Relaxed structures: I41/a CaMoO4(001) on Fm-3m PrN(100)

1 cell of CaMoO4(001) on 2 of PrN(100), with [010] along [001]; the film is strained by −0.1% and −0.1% in the plane and +0.0% along its normal. The learned potential PET-MAD placed the film on the substrate, for up to three pairs of terminations. DFT then relaxed up to 6 Å on each side of the interface, with the rest of the substrate held and the rest of the film rigid, and the same atoms of each slab alone.

The interface (7 Ca, 7 Mo, 18 N, 28 O and 18 Pr atoms), relaxed in r2SCAN+rVV10:
78
Lattice="3.6786 3.6786 0 -3.6786 3.6786 0 0 0 56" pbc="T T F"
Pr 0.002 0.002 6.837
Pr 0.002 3.68 6.837
N -1.843 5.51 6.946
N 1.835 5.51 6.946
N -0.003 0.002 9.312
N -0.002 3.681 9.312
Pr -1.838 1.839 9.402
Pr -1.838 5.518 9.402
Pr 0 0 12.035
N -1.839 1.839 12.035
N 1.839 1.839 12.035
Pr 0 3.679 12.035
N 0 0 14.636
Pr -1.839 1.839 14.636
Pr 1.839 1.839 14.636
N 0 3.679 14.636
Pr 0 0 17.237
N -1.839 1.839 17.237
N 1.839 1.839 17.237
Pr 0 3.679 17.237
N 0 0 19.839
Pr -1.839 1.839 19.839
Pr 1.839 1.839 19.839
N 0 3.679 19.839
Pr 0 0 22.44
N -1.839 1.839 22.44
N 1.839 1.839 22.44
Pr 0 3.679 22.44
Pr -1.838 1.838 25.063
N -3.661 3.687 25.075
N -0.017 3.674 25.072
Pr -1.839 5.513 25.06
N 1.864 1.94 27.506
N 1.807 5.456 27.519
Pr 0.014 3.674 27.628
Pr -0.01 7.345 27.628
O -0.376 3.61 30.198
O -3.313 3.987 30.19
Mo -1.845 3.82 31.166
Ca 1.835 3.835 31.214
O -2.121 2.308 32.085
O -1.564 5.349 32.058
O -0.29 0.509 32.997
O 0.284 3.472 33.001
Mo -0.008 1.991 33.957
Ca -0.008 5.669 33.964
O 1.456 1.675 34.911
O -1.471 2.304 34.914
O 3.291 3.523 35.814
O 0.372 4.136 35.813
Ca -1.847 3.829 36.782
Mo 1.831 3.828 36.785
O -1.538 1.611 37.752
O 1.529 2.366 37.755
O -3.377 3.451 38.642
O -0.309 4.206 38.637
Ca -0.008 1.989 39.611
Mo -0.008 5.668 39.608
O 2.211 2.297 40.578
O 1.452 5.363 40.581
O 0.372 0.457 41.468
O -0.388 3.523 41.468
Mo -1.847 3.828 42.439
Ca 1.831 3.829 42.436
O -2.15 2.366 43.409
O -1.538 5.29 43.406
O -0.316 0.532 44.31
O 0.307 3.446 44.314
Mo -0.008 1.988 45.276
Ca -0.009 5.668 45.292
O 1.471 1.698 46.224
O -1.487 2.274 46.226
O 3.369 3.543 47.171
O 0.295 4.111 47.168
Ca -1.848 3.825 48.017
Mo 1.831 3.826 48.072
O 1.627 2.385 49.045
O 2.034 5.266 49.046

The strained slab of I41/a CaMoO4(001) alone (7 Ca, 7 Mo and 28 O atoms), relaxed in r2SCAN+rVV10:
42
Lattice="3.6786 3.6786 0 -3.6786 3.6786 0 0 0 32" pbc="T T F"
O -0.416 3.627 6.586
O -3.276 4.036 6.587
Mo -1.846 3.831 7.571
Ca 1.833 3.831 7.603
O -2.128 2.288 8.47
O -1.562 5.373 8.47
O -0.287 0.51 9.387
O 0.277 3.473 9.387
Mo -0.005 1.991 10.336
Ca -0.005 5.67 10.331
O 1.448 1.681 11.307
O -1.458 2.3 11.306
O 3.294 3.523 12.205
O 0.375 4.136 12.204
Ca -1.844 3.829 13.173
Mo 1.834 3.828 13.176
O -1.535 1.612 14.143
O 1.532 2.366 14.146
O -3.374 3.451 15.033
O -0.306 4.206 15.028
Ca -0.005 1.99 16.002
Mo -0.005 5.668 15.999
O 2.214 2.297 16.969
O 1.455 5.363 16.971
O 0.375 0.457 17.858
O -0.385 3.523 17.859
Mo -1.844 3.828 18.83
Ca 1.835 3.829 18.827
O -2.147 2.366 19.8
O -1.535 5.29 19.797
O -0.313 0.532 20.701
O 0.31 3.446 20.705
Mo -0.004 1.989 21.666
Ca -0.006 5.668 21.683
O 1.474 1.698 22.615
O -1.484 2.274 22.617
O 3.372 3.543 23.562
O 0.298 4.112 23.558
Ca -1.845 3.826 24.408
Mo 1.834 3.826 24.463
O 1.63 2.385 25.436
O 2.037 5.266 25.437
